Relaxed structures from a DFT study of interstitial H in ZnS (F-43m)

They can include metastable forms and reference structures, such as a clean host or a free molecule. Learned potentials proposed many of the starting structures, and made any amorphous part.

A periodic cell (HS128Zn128, charge -1), relaxed in DD-r2SCAN (18.4% exact exchange):
257
Lattice="-10.7864 10.7864 10.7864 10.7864 -10.7864 10.7864 10.7864 10.7864 -10.7864" pbc="T T T"
S 9.439 9.442 -9.435
Zn 10.789 8.093 -8.088
S 9.439 6.744 -6.742
S 6.742 9.438 -6.739
Zn 5.394 5.392 -5.388
Zn 10.79 5.399 -5.394
Zn 8.089 8.09 -5.392
Zn 5.392 10.789 -5.387
Zn 8.086 13.48 -5.398
S 9.44 4.053 -4.051
S 14.838 4.053 -4.051
S 12.142 6.748 -4.051
S 9.437 9.446 -4.051
S 6.744 6.741 -4.045
S 4.049 9.435 -4.039
S 6.743 12.136 -4.041
Zn 5.401 2.702 -2.687
Zn 2.7 5.391 -2.694
Zn 8.084 5.385 -2.687
Zn 13.484 5.395 -2.697
Zn 5.395 8.085 -2.694
Zn 10.791 8.099 -2.708
Zn 2.71 10.787 -2.683
Zn 8.089 10.787 -2.695
Zn 5.379 13.486 -2.709
S 12.139 4.05 -1.351
S 9.439 6.76 -1.369
S 6.733 14.828 -1.355
S 4.038 17.521 -1.355
S 1.346 4.045 -1.347
S 6.752 4.034 -1.345
S 4.047 6.739 -1.346
S 1.351 9.435 -1.343
S 6.741 9.439 -1.347
S 4.053 12.137 -1.337
S 1.349 14.832 -1.345
Zn 16.174 0.001 -0.001
Zn 2.701 2.696 -0.001
Zn 13.516 2.708 -0.012
Zn -0.001 5.388 0.005
Zn 5.406 5.38 -0.008
Zn 10.798 5.427 -0.012
Zn 2.699 8.087 0.002
Zn 8.09 8.085 -0.001
Zn 5.398 10.787 0.005
Zn 2.694 13.484 0.002
Zn 0.001 16.177 0.002
Zn 5.385 16.178 -0.001
Zn 2.694 18.869 -0.001
Zn 10.745 0.041 0.057
Zn 8.13 2.655 0.057
S 1.349 1.347 1.346
S 12.248 1.316 1.318
S 17.526 1.35 1.346
S 6.627 1.38 1.317
S 4.028 4.063 1.347
S 14.841 4.06 1.348
S 9.405 4.159 1.318
S 6.723 6.758 1.347
S 12.149 6.752 1.348
S 9.439 9.436 1.346
S -1.35 4.041 1.351
S 1.341 6.747 1.35
S -1.35 9.441 1.35
S 4.039 9.445 1.35
S 1.345 12.135 1.35
S 6.745 12.136 1.351
S -1.348 14.829 1.35
S 4.042 14.829 1.351
S 1.345 17.525 1.351
H 9.438 1.349 1.456
Zn 8.375 0.286 2.443
Zn 10.501 2.411 2.444
Zn 5.445 -2.645 2.723
Zn 2.706 0.001 2.695
Zn 13.513 -0.015 2.711
Zn 18.872 0.002 2.696
Zn 0.003 2.695 2.696
Zn 5.362 2.711 2.711
Zn 16.169 2.696 2.695
Zn 13.43 5.341 2.723
Zn 2.689 5.402 2.699
Zn 8.074 5.424 2.711
Zn -0.004 8.093 2.7
Zn 5.384 8.097 2.699
Zn 10.785 8.079 2.695
Zn -2.699 10.784 2.701
Zn 2.693 10.79 2.7
Zn 8.091 10.782 2.696
Zn 0.002 13.485 2.701
Zn 5.396 13.486 2.698
Zn -2.694 16.176 2.7
Zn 2.709 16.192 2.701
S 4.061 -4.028 4.035
S 14.835 -4.049 4.05
S 1.35 -1.347 4.044
S 6.82 -1.269 3.962
S -1.349 1.348 4.042
S 1.347 4.045 4.047
S 12.055 3.966 3.962
S 17.525 4.043 4.044
S -1.35 6.739 4.044
S 4.04 6.745 4.05
S 14.814 6.724 4.035
S 1.346 9.44 4.047
S 6.741 9.439 4.047
S 12.132 9.435 4.044
S -1.349 12.135 4.047
S 4.047 12.136 4.044
S -4.044 14.83 4.047
S 1.354 14.837 4.043
S 9.436 -4.053 4.059
S 12.137 -1.352 4.055
S 4.036 1.346 4.059
S 14.839 1.35 4.059
S 6.738 4.048 4.055
S 9.439 6.75 4.059
S 9.438 1.348 4.253
Zn 8.064 -2.641 5.341
Zn 5.448 -0.026 5.341
Zn 13.427 2.722 5.341
Zn 10.811 5.338 5.341
Zn 5.398 -5.377 5.389
Zn 10.783 -5.393 5.399
Zn 2.712 -2.691 5.389
Zn 13.482 -2.697 5.396
Zn 0.003 0.003 5.389
Zn 2.697 2.694 5.399
Zn 0 5.393 5.395
Zn 5.393 5.393 5.396
Zn 16.163 5.388 5.389
Zn -2.702 8.084 5.393
Zn 2.694 8.091 5.399
Zn 8.092 8.089 5.399
Zn 13.477 8.074 5.389
Zn -0.002 10.787 5.401
Zn 5.393 10.786 5.395
Zn 10.783 10.783 5.389
Zn -2.696 13.482 5.401
Zn 2.702 13.488 5.393
Zn 10.811 -0.025 5.463
Zn 8.064 2.722 5.463
S 9.436 -6.744 6.745
S 6.751 -4.027 6.725
S 12.138 -4.049 6.747
S 4.062 -1.338 6.725
S 1.346 1.347 6.745
S -1.349 4.037 6.736
S 4.04 4.048 6.747
S 14.813 4.035 6.724
S -4.054 6.734 6.735
S 1.345 6.742 6.742
S 6.737 6.746 6.747
S 12.124 6.724 6.724
S -1.352 9.43 6.735
S 4.044 9.441 6.742
S 9.439 9.44 6.745
S -4.054 12.132 6.735
S 1.356 12.138 6.735
S 6.749 12.134 6.736
S -6.742 14.828 6.742
S 9.433 -1.377 6.769
S 6.712 1.344 6.769
S 12.163 1.352 6.769
S 9.442 4.074 6.769
Zn 10.785 -8.09 8.092
Zn 8.086 -5.379 8.078
Zn 5.397 -2.692 8.076
Zn 10.785 -2.71 8.103
Zn 2.71 -0.003 8.078
Zn 8.089 0 8.085
Zn -0.001 2.696 8.092
Zn 5.379 2.696 8.103
Zn 10.786 2.697 8.085
Zn -2.703 5.384 8.079
Zn 2.694 5.398 8.092
Zn 8.09 5.407 8.103
Zn 13.478 5.389 8.076
Zn -5.396 8.088 8.089
Zn 0.005 8.099 8.1
Zn 5.388 8.092 8.092
Zn 10.789 8.076 8.078
Zn -2.7 10.783 8.083
Zn 2.687 10.781 8.1
Zn 8.09 10.786 8.092
Zn 0.003 13.486 8.083
Zn 5.402 13.488 8.079
S 9.438 -9.438 9.441
S 6.744 -6.733 9.432
S 9.435 -4.053 9.449
S 4.051 -4.038 9.431
S 1.356 -1.345 9.432
S 6.74 -1.349 9.442
S -1.349 1.348 9.441
S 4.036 1.346 9.449
S 9.438 1.348 9.439
S 1.347 4.044 9.439
S 6.738 4.048 9.443
S -1.35 6.723 9.417
S 4.042 6.744 9.441
S 9.44 6.75 9.449
S -4.051 9.433 9.436
S 1.337 9.449 9.441
S 6.742 9.438 9.439
S 12.131 9.43 9.432
S -6.761 12.133 9.417
S -1.349 12.135 9.393
S 4.063 12.136 9.417
Zn 8.085 -8.087 10.783
Zn 5.394 -5.386 10.786
Zn 2.703 -2.695 10.786
Zn 8.088 -2.694 10.788
Zn 0.003 -0.004 10.783
Zn 5.395 -0.002 10.788
Zn 10.786 0 10.784
Zn -2.7 2.701 10.783
Zn 2.691 2.696 10.791
Zn 8.089 2.697 10.784
Zn -0.001 5.398 10.786
Zn 5.39 5.396 10.788
Zn -2.709 8.056 10.774
Zn 2.683 8.103 10.779
Zn 8.09 8.095 10.791
Zn -10.783 10.783 10.783
Zn -5.427 10.775 10.774
S 6.743 -4.042 12.138
S 4.047 -1.346 12.138
S 1.344 1.347 12.138
S 6.744 1.347 12.136
S -1.35 4.047 12.133
S 4.049 4.038 12.136
S -4.06 6.731 12.135
S 1.366 6.725 12.133
S 6.747 6.736 12.136
S -1.317 9.324 12.104
S -6.753 9.423 12.135
S 4.061 9.42 12.133
Zn 8.086 -5.396 13.484
Zn 5.38 -2.709 13.487
Zn 2.693 -0.003 13.484
Zn -0.003 2.701 13.482
Zn 5.396 2.693 13.486
Zn -2.696 5.404 13.481
Zn 2.705 5.386 13.485
Zn 0.014 8.059 13.498
Zn 5.399 8.081 13.485
S 6.735 -1.355 14.829
S -1.349 1.348 14.828
S 4.041 1.347 14.83
S -4.044 4.048 14.831
S 1.347 4.044 14.833
Zn 5.387 -0.005 16.179
Zn -2.695 2.7 16.175
Zn 2.696 2.697 16.181
S 4.037 -1.357 17.521
S 1.34 1.349 17.522
Zn 2.686 -0.005 18.865

A periodic cell (HS128Zn128, charge +1), relaxed in r2SCAN:
257
Lattice="-10.7803 10.7803 10.7803 10.7803 -10.7803 10.7803 10.7803 10.7803 -10.7803" pbc="T T T"
S 9.431 6.735 -6.735
S 12.126 9.415 -6.738
S 9.39 12.086 -6.72
Zn 8.085 8.072 -5.382
Zn 13.483 8.07 -5.382
Zn 10.802 10.746 -5.382
Zn 8.05 13.497 -5.382
S 9.432 4.041 -4.043
S 6.735 6.733 -4.038
S 12.124 6.736 -4.041
S 4.038 9.43 -4.038
S 9.431 9.433 -4.042
S 6.737 12.126 -4.042
S 4.041 14.82 -4.041
Zn 10.779 2.696 -2.694
Zn 8.087 5.388 -2.695
Zn 13.472 5.389 -2.694
Zn 5.391 8.086 -2.695
Zn 10.78 8.081 -2.692
Zn 8.084 10.78 -2.69
Zn 5.385 13.475 -2.692
Zn 2.693 16.168 -2.694
S 17.492 4.059 -1.372
S 4.042 1.346 -1.347
S 9.431 1.348 -1.347
S 14.822 1.353 -1.345
S 6.739 4.039 -1.349
S 12.125 4.043 -1.348
S 4.041 6.737 -1.347
S 9.431 6.737 -1.348
S 6.737 9.433 -1.348
S 12.124 9.431 -1.346
S 4.041 12.127 -1.348
S 1.347 14.821 -1.348
S 6.736 14.819 -1.346
Zn 18.801 2.69 -0.064
Zn 5.395 0 0
Zn 10.776 0.009 0.01
Zn 2.702 2.717 -0.034
Zn 8.089 2.696 0
Zn 13.469 2.697 0
Zn 5.404 5.396 -0.013
Zn 10.78 5.39 0
Zn 16.157 5.398 0.001
Zn 2.7 8.099 -0.013
Zn 8.089 8.087 -0.002
Zn 13.472 8.085 0.003
Zn 0 10.784 0
Zn 5.391 10.784 -0.002
Zn 2.695 13.475 0
Zn 0.002 16.165 0
Zn 5.389 16.168 0.003
Zn 2.702 18.853 0.001
S 4.042 -1.347 1.346
S 9.431 -1.347 1.348
S 1.364 1.305 1.306
S 6.738 1.348 1.348
S 17.514 1.345 1.345
S 4.046 4.038 1.343
S 9.432 4.043 1.348
S 14.819 4.045 1.346
S 1.342 6.742 1.343
S 6.739 6.739 1.347
S 12.126 6.737 1.347
S -1.348 9.433 1.348
S 4.043 9.434 1.347
S 9.433 9.433 1.347
S 1.347 12.128 1.348
S 6.738 12.128 1.347
S 4.042 14.821 1.347
S 1.349 17.515 1.346
S 14.822 -1.346 1.353
S 12.128 1.352 1.352
S -1.344 14.823 1.352
Zn -0.438 2.258 2.258
Zn 2.81 5.505 2.622
Zn 10.779 -2.695 2.696
Zn 18.801 -0.064 2.69
Zn 2.702 -0.035 2.717
Zn 8.089 0 2.696
Zn 13.469 0 2.697
Zn 5.408 2.697 2.697
Zn 10.779 2.697 2.697
Zn 16.151 2.69 2.69
Zn 8.091 5.393 2.693
Zn 13.47 5.391 2.696
Zn 0.001 8.103 2.697
Zn 5.421 8.117 2.688
Zn 10.78 8.086 2.694
Zn -2.696 10.784 2.696
Zn 2.698 10.787 2.693
Zn 8.094 10.79 2.692
Zn 0.001 13.474 2.697
Zn 5.39 13.476 2.694
Zn -2.696 16.165 2.697
Zn 2.696 16.166 2.696
Zn -0.006 18.847 2.69
H 0.784 3.479 3.479
S 9.432 -4.043 4.041
S 6.739 -1.349 4.039
S 12.125 -1.348 4.043
S 4.046 1.343 4.038
S 9.432 1.348 4.043
S 14.819 1.346 4.045
S 6.741 4.044 4.044
S 12.127 4.042 4.042
S 17.5 4.042 4.042
S -1.353 6.742 4.038
S 9.433 6.738 4.042
S 1.349 9.437 4.044
S 6.752 9.448 4.047
S -1.348 12.128 4.043
S 4.043 12.129 4.042
S -4.043 14.821 4.043
S 1.346 14.823 4.042
S 17.492 -1.373 4.059
S 4.082 6.778 4.063
S 1.559 4.255 4.255
Zn 8.087 -2.696 5.388
Zn 13.472 -2.694 5.389
Zn 5.404 -0.013 5.396
Zn 10.78 0 5.39
Zn 16.157 0.001 5.398
Zn 8.091 2.693 5.394
Zn 13.47 2.696 5.391
Zn 5.422 5.399 5.399
Zn 10.779 5.386 5.387
Zn 16.154 5.398 5.399
Zn -2.708 8.099 5.396
Zn 2.703 8.117 5.399
Zn 8.093 8.089 5.388
Zn -0.003 10.787 5.394
Zn 5.394 10.788 5.388
Zn -2.696 13.475 5.39
Zn 2.691 13.475 5.387
Zn -5.39 16.168 5.389
Zn 0 16.166 5.391
Zn 2.81 2.622 5.506
Zn -0.074 5.505 5.506
S 9.431 -6.736 6.735
S 6.735 -4.039 6.734
S 12.124 -4.042 6.737
S 4.041 -1.347 6.737
S 9.431 -1.348 6.737
S 1.342 1.343 6.742
S 6.739 1.347 6.739
S 12.126 1.347 6.738
S -1.353 4.038 6.742
S 9.433 4.042 6.738
S -4.043 6.737 6.737
S 6.75 6.747 6.747
S 12.131 6.73 6.73
S -6.734 9.43 6.734
S -1.349 9.434 6.739
S 4.051 9.446 6.747
S 9.437 9.435 6.737
S -4.044 12.127 6.737
S 1.347 12.129 6.738
S 6.739 12.133 6.737
S -6.737 14.82 6.737
S 4.034 14.827 6.73
S 4.082 4.063 6.778
S 1.367 6.778 6.778
Zn 8.085 -5.383 8.073
Zn 13.483 -5.382 8.07
Zn 5.391 -2.696 8.087
Zn 10.78 -2.692 8.081
Zn 2.7 -0.013 8.1
Zn 8.089 -0.002 8.087
Zn 13.472 0.003 8.085
Zn 0.001 2.697 8.104
Zn 5.421 2.688 8.117
Zn 10.78 2.694 8.086
Zn -2.708 5.396 8.1
Zn 2.703 5.399 8.118
Zn 8.093 5.388 8.089
Zn -5.391 8.086 8.087
Zn -0.008 8.117 8.117
Zn 5.393 8.089 8.089
Zn 10.777 8.068 8.068
Zn -2.698 10.784 8.087
Zn 2.693 10.788 8.089
Zn 8.078 10.774 8.074
Zn -5.388 13.475 8.081
Zn 5.372 13.473 8.068
S 12.126 -6.739 9.415
S 4.038 -4.038 9.431
S 9.431 -4.042 9.433
S 6.737 -1.348 9.433
S 12.124 -1.346 9.432
S -1.348 1.348 9.434
S 4.043 1.347 9.435
S 9.433 1.347 9.434
S 1.349 4.044 9.437
S 6.752 4.047 9.448
S -6.734 6.733 9.431
S -1.349 6.739 9.435
S 4.051 6.747 9.446
S 9.437 6.737 9.435
S -4.044 9.433 9.433
S 1.352 9.448 9.448
S 6.74 9.436 9.436
S 12.144 9.408 9.408
S 9.43 12.125 9.43
Zn 10.802 -5.383 10.746
Zn 10.775 10.716 10.716
Zn 8.084 -2.69 10.78
Zn 0 0 10.785
Zn 5.391 -0.002 10.784
Zn -2.696 2.696 10.785
Zn 2.698 2.693 10.787
Zn 8.094 2.692 10.79
Zn -0.003 5.393 10.787
Zn 5.393 5.388 10.789
Zn -2.698 8.087 10.784
Zn 2.693 8.089 10.789
Zn 8.078 8.074 10.774
Zn 5.378 10.774 10.774
S 9.39 -6.721 12.086
S 6.737 -4.042 12.126
S 4.041 -1.348 12.127
S 1.347 1.348 12.128
S 6.738 1.347 12.129
S -1.348 4.043 12.128
S 4.043 4.042 12.129
S -4.044 6.737 12.127
S 1.347 6.738 12.129
S 6.739 6.737 12.133
S 9.43 9.429 12.126
Zn 8.05 -5.383 13.498
Zn 5.385 -2.692 13.475
Zn 2.695 0 13.475
Zn 0.001 2.697 13.474
Zn 5.39 2.694 13.476
Zn -2.696 5.39 13.475
Zn 2.691 5.386 13.475
Zn -5.388 8.081 13.475
Zn 5.372 8.068 13.473
S 4.041 -4.042 14.82
S 1.347 -1.348 14.821
S 6.736 -1.346 14.819
S 4.042 1.347 14.822
S -1.344 1.352 14.824
S -4.043 4.043 14.821
S 1.346 4.042 14.823
S -6.737 6.736 14.82
S 4.034 6.73 14.827
Zn 2.693 -2.694 16.168
Zn 0.002 0 16.165
Zn 5.389 0.003 16.168
Zn -2.696 2.697 16.165
Zn 2.696 2.696 16.166
Zn -5.39 5.389 16.168
Zn 0 5.391 16.166
S 1.349 1.346 17.515
Zn -0.006 2.69 18.847
Zn 2.702 0.001 18.853

A periodic cell (HS128Zn128, charge -1), relaxed in r2SCAN:
257
Lattice="-10.7803 10.7803 10.7803 10.7803 -10.7803 10.7803 10.7803 10.7803 -10.7803" pbc="T T T"
S 9.434 9.437 -9.43
Zn 10.783 8.089 -8.083
S 9.433 6.741 -6.738
S 6.737 9.434 -6.736
Zn 5.391 5.389 -5.385
Zn 10.784 5.396 -5.39
Zn 8.084 8.087 -5.39
Zn 5.389 10.783 -5.384
Zn 8.081 13.473 -5.395
S 9.435 4.051 -4.048
S 14.829 4.051 -4.049
S 6.739 6.738 -4.043
S 12.136 6.744 -4.049
S 4.046 9.43 -4.037
S 9.432 9.441 -4.049
S 6.739 12.129 -4.039
Zn 5.396 2.7 -2.687
Zn 2.698 5.389 -2.693
Zn 8.08 5.383 -2.687
Zn 13.476 5.391 -2.695
Zn 5.391 8.082 -2.693
Zn 10.785 8.095 -2.707
Zn 2.709 10.781 -2.681
Zn 8.085 10.781 -2.693
Zn 5.375 13.479 -2.707
S 9.433 6.757 -1.369
S 6.729 14.82 -1.354
S 4.036 17.512 -1.354
S 1.346 4.042 -1.347
S 6.745 4.035 -1.348
S 12.132 4.047 -1.349
S 4.043 6.736 -1.345
S 1.35 9.43 -1.343
S 6.737 9.434 -1.347
S 4.051 12.131 -1.336
S 1.348 14.824 -1.344
Zn 16.165 0 -0.001
Zn 2.7 2.695 -0.001
Zn 13.509 2.706 -0.012
Zn -0.001 5.385 0.005
Zn 5.401 5.379 -0.008
Zn 10.791 5.424 -0.012
Zn 2.697 8.083 0.002
Zn 8.085 8.08 -0.001
Zn 5.395 10.781 0.005
Zn 2.693 13.477 0.002
Zn 0.001 16.168 0.002
Zn 5.383 16.169 0
Zn 2.693 18.859 0
Zn 10.746 0.034 0.051
Zn 8.119 2.661 0.051
S 1.349 1.346 1.345
S 12.24 1.314 1.315
S 17.515 1.349 1.345
S 6.624 1.381 1.315
S 4.026 4.061 1.346
S 14.832 4.058 1.348
S 9.399 4.156 1.315
S 1.34 6.743 1.349
S 12.142 6.748 1.348
S 6.719 6.754 1.346
S -1.349 9.436 1.35
S 4.037 9.439 1.349
S 9.434 9.431 1.345
S 1.344 12.129 1.35
S -1.347 14.82 1.35
S -1.35 4.038 1.351
S 6.741 12.129 1.351
S 4.04 14.821 1.351
S 1.345 17.516 1.351
H 9.432 1.348 1.464
Zn 8.373 0.289 2.441
Zn 10.491 2.406 2.441
Zn 5.442 -2.643 2.722
Zn 2.705 0.001 2.693
Zn 13.506 -0.015 2.709
Zn 18.861 0.002 2.694
Zn 0.004 2.693 2.694
Zn 5.359 2.71 2.71
Zn 16.159 2.694 2.693
Zn 13.422 5.338 2.722
Zn 2.688 5.399 2.697
Zn 8.07 5.421 2.709
Zn -0.004 8.089 2.698
Zn 5.381 8.092 2.697
Zn 10.779 8.075 2.693
Zn -2.698 10.778 2.7
Zn 2.691 10.784 2.698
Zn 8.087 10.776 2.694
Zn 0.002 13.478 2.7
Zn 5.393 13.479 2.697
Zn -2.692 16.167 2.698
Zn 2.707 16.183 2.7
S 4.06 -4.025 4.033
S 14.826 -4.046 4.047
S 1.35 -1.346 4.042
S 6.819 -1.266 3.957
S -1.348 1.348 4.04
S 1.347 4.042 4.044
S 12.046 3.961 3.957
S 17.514 4.041 4.042
S -1.349 6.735 4.042
S 4.039 6.741 4.047
S 14.805 6.72 4.033
S 1.345 9.434 4.045
S 6.738 9.433 4.044
S 12.125 9.43 4.042
S -1.348 12.128 4.045
S 4.045 12.129 4.042
S -4.042 14.821 4.045
S 1.353 14.829 4.041
S 9.43 -4.05 4.056
S 12.129 -1.35 4.052
S 4.034 1.345 4.056
S 14.83 1.35 4.056
S 6.735 4.045 4.052
S 9.434 6.745 4.056
S 9.432 1.348 4.256
Zn 8.058 -2.639 5.338
Zn 5.446 -0.027 5.338
Zn 13.419 2.722 5.338
Zn 10.806 5.334 5.338
Zn 5.394 -5.374 5.386
Zn 10.777 -5.389 5.396
Zn 2.711 -2.69 5.386
Zn 13.474 -2.694 5.392
Zn 0.003 0.003 5.386
Zn 2.695 2.692 5.396
Zn 0 5.389 5.391
Zn 5.39 5.389 5.392
Zn 16.154 5.385 5.386
Zn -2.7 8.08 5.39
Zn 2.693 8.086 5.395
Zn 8.088 8.084 5.396
Zn 13.47 8.069 5.386
Zn -0.002 10.781 5.398
Zn 5.391 10.78 5.391
Zn 10.777 10.777 5.386
Zn -2.695 13.474 5.398
Zn 2.7 13.48 5.39
Zn 10.805 -0.026 5.464
Zn 8.059 2.721 5.464
S 9.431 -6.739 6.741
S 6.747 -4.024 6.721
S 12.13 -4.047 6.743
S 4.06 -1.337 6.721
S 1.345 1.346 6.741
S -1.348 4.035 6.732
S 4.038 4.046 6.743
S 14.804 4.032 6.721
S -4.051 6.731 6.732
S 1.345 6.737 6.737
S 6.734 6.742 6.743
S 12.117 6.72 6.721
S -1.351 9.425 6.732
S 4.043 9.435 6.737
S 9.433 9.435 6.741
S -4.051 12.125 6.732
S 1.355 12.131 6.732
S 6.745 12.127 6.732
S -6.739 14.821 6.737
S 9.428 -1.378 6.766
S 6.707 1.343 6.766
S 12.157 1.352 6.766
S 9.437 4.073 6.767
Zn 10.779 -8.085 8.087
Zn 8.081 -5.376 8.073
Zn 5.394 -2.691 8.072
Zn 10.779 -2.709 8.099
Zn 2.709 -0.004 8.073
Zn 8.084 -0.001 8.081
Zn -0.001 2.694 8.087
Zn 5.375 2.694 8.099
Zn 10.78 2.696 8.081
Zn -2.701 5.38 8.074
Zn 2.693 5.394 8.087
Zn 8.086 5.405 8.099
Zn 13.471 5.386 8.072
Zn -5.392 8.084 8.085
Zn 0.005 8.092 8.093
Zn 5.386 8.087 8.087
Zn 10.783 8.071 8.073
Zn -2.698 10.778 8.08
Zn 2.688 10.775 8.093
Zn 8.086 10.78 8.087
Zn 0.002 13.478 8.08
Zn 5.399 13.481 8.074
S 9.432 -9.433 9.435
S 6.74 -6.729 9.427
S 9.429 -4.051 9.445
S 4.048 -4.037 9.426
S 1.355 -1.344 9.426
S 6.736 -1.349 9.437
S -1.348 1.348 9.435
S 4.033 1.345 9.445
S 9.432 1.348 9.434
S 1.347 4.041 9.434
S 6.734 4.046 9.437
S -1.349 6.719 9.412
S 4.041 6.739 9.435
S 9.435 6.747 9.445
S -4.048 9.428 9.431
S 1.339 9.441 9.432
S 6.739 9.433 9.434
S 12.124 9.425 9.427
S -6.757 12.127 9.412
S -1.348 12.128 9.392
S 4.061 12.129 9.412
Zn 8.08 -8.082 10.777
Zn 5.391 -5.383 10.78
Zn 2.701 -2.694 10.78
Zn 8.083 -2.693 10.782
Zn 0.003 -0.004 10.777
Zn 5.392 -0.002 10.782
Zn 10.78 0 10.778
Zn -2.699 2.7 10.777
Zn 2.689 2.695 10.786
Zn 8.085 2.695 10.778
Zn -0.001 5.395 10.779
Zn 5.387 5.392 10.782
Zn -2.707 8.051 10.768
Zn 2.683 8.097 10.772
Zn 8.085 8.091 10.786
Zn -10.776 10.777 10.777
Zn -5.425 10.769 10.768
S 6.739 -4.04 12.131
S 4.044 -1.345 12.131
S 1.343 1.346 12.131
S 6.74 1.347 12.13
S -1.35 4.045 12.126
S 4.047 4.036 12.13
S -4.058 6.728 12.128
S 1.366 6.722 12.126
S 6.744 6.732 12.13
S -1.315 9.32 12.096
S -6.748 9.418 12.128
S 4.058 9.414 12.126
Zn 8.081 -5.393 13.477
Zn 5.377 -2.708 13.48
Zn 2.691 -0.003 13.477
Zn -0.003 2.699 13.474
Zn 5.393 2.691 13.479
Zn -2.695 5.401 13.474
Zn 2.703 5.383 13.477
Zn 0.014 8.054 13.49
Zn 5.396 8.077 13.477
S 6.731 -1.354 14.821
S -1.348 1.348 14.82
S 4.039 1.346 14.822
S -4.041 4.046 14.823
S 1.346 4.042 14.825
Zn 5.384 -0.004 16.17
Zn -2.693 2.699 16.166
Zn 2.693 2.695 16.171
S 4.035 -1.356 17.512
S 1.339 1.348 17.512
Zn 2.685 -0.005 18.854
